Relaxed crystal structures

Cu2Ga2Te3S (C2), relaxed in HSEsol:
{"group": "C2", "cell": {"a": 12.811, "b": 5.829, "c": 5.805, "beta": 116.12}, "sites": [["Cu", "4c", 0.1131, 0, 0.8361], ["Ga", "4c", 0.1196, 0.4557, 0.3866], ["Te", "2a", 0, 0.7274, 0], ["Te", "4c", 0.2497, 0.7217, 0.7632], ["S", "2b", 0, 0.2291, 0.5]]}

Cu2HgSnTe3Se (Cm), relaxed in HSEsol:
{"group": "Cm", "cell": {"a": 8.605, "b": 8.65, "c": 7.355, "beta": 125.38}, "sites": [["Cu", "4b", 0, 0.2362, 0], ["Hg", "2a", 0.4893, 0, 0.4827], ["Sn", "2a", 0.0034, 0, 0.481], ["Te", "2a", 0.6099, 0, 0.2014], ["Te", "4b", 0.1364, 0.2467, 0.7698], ["Se", "2a", 0.1061, 0, 0.2147]]}

CuCd2GaTe4 (I-42m), relaxed in HSEsol:
{"group": "I-42m", "cell": {"a": 6.203, "c": 12.546}, "sites": [["Cu", "2a", 0, 0, 0], ["Cd", "4d", 0, 0.5, 0.25], ["Ga", "2b", 0, 0, 0.5], ["Te", "8i", 0.2477, 0.2477, 0.1131]]}

CuCd2GaTe4 (I-4), relaxed in HSEsol:
{"group": "I-4", "cell": {"a": 6.245, "c": 12.337}, "sites": [["Cu", "2a", 0, 0, 0], ["Cd", "2b", 0, 0, 0.5], ["Ga", "2c", 0, 0.5, 0.25], ["Cd", "2d", 0, 0.5, 0.75], ["Te", "8g", 0.221, 0.2475, 0.1226]]}

Ag2CuPTe4 (I-4), relaxed in HSEsol:
{"group": "I-4", "cell": {"a": 6.207, "c": 11.531}, "sites": [["Ag", "2a", 0, 0, 0], ["Ag", "2c", 0, 0.5, 0.25], ["Cu", "2b", 0, 0, 0.5], ["P", "2d", 0, 0.5, 0.75], ["Te", "8g", 0.216, 0.2591, 0.6235]]}

Ag2CuPTe4 (Pmn21), relaxed in HSEsol:
{"group": "Pmn2_1", "cell": {"a": 8.313, "b": 7.56, "c": 7.068}, "sites": [["Ag", "4b", 0.239, 0.3189, 0], ["Cu", "2a", 0, 0.1504, 0.4707], ["P", "2a", 0, 0.8296, -0.0144], ["Te", "2a", 0, 0.8393, 0.3346], ["Te", "2a", 0, 0.1224, 0.8369], ["Te", "4b", 0.2546, 0.3329, 0.3836]]}

Ag2CuPTe4 (I-42m), relaxed in HSEsol:
{"group": "I-42m", "cell": {"a": 5.995, "c": 12.459}, "sites": [["P", "2a", 0, 0, 0], ["Cu", "2b", 0, 0, 0.5], ["Ag", "4d", 0, 0.5, 0.25], ["Te", "8i", 0.2409, 0.2409, 0.1139]]}

AgCu2SbTe4 (I-42m), relaxed in HSEsol:
{"group": "I-42m", "cell": {"a": 6.174, "c": 12.004}, "sites": [["Ag", "2a", 0, 0, 0], ["Cu", "4d", 0, 0.5, 0.25], ["Sb", "2b", 0, 0, 0.5], ["Te", "8i", 0.2501, 0.2501, 0.14]]}

AgCu2SbTe4 (I-4), relaxed in HSEsol:
{"group": "I-4", "cell": {"a": 6.12, "c": 12.232}, "sites": [["Ag", "2a", 0, 0, 0], ["Cu", "2b", 0, 0, 0.5], ["Sb", "2c", 0, 0.5, 0.25], ["Cu", "2d", 0, 0.5, 0.75], ["Te", "8g", 0.2756, 0.2495, 0.1218]]}

CuGaTeS (Cc), relaxed in HSEsol:
{"group": "Cc", "cell": {"a": 7.978, "b": 7.981, "c": 6.784, "beta": 124.92}, "sites": [["Cu", "4a", 0, 0.1511, 0], ["Ga", "4a", 0.0426, 0.3915, 0.4996], ["Te", "4a", 0.1469, 0.1199, 0.7502], ["S", "4a", 0.1511, 0.377, 0.2495]]}

CuGaTeS (I212121), relaxed in HSEsol:
{"group": "I2_12_12_1", "cell": {"a": 5.696, "b": 5.609, "c": 11.147}, "sites": [["Cu", "4c", 0, 0.25, 0.1507], ["Ga", "4c", 0, 0.25, 0.6355], ["S", "4a", 0.7378, 0, 0.25], ["Te", "4b", 0.25, 0.0184, 0]]}
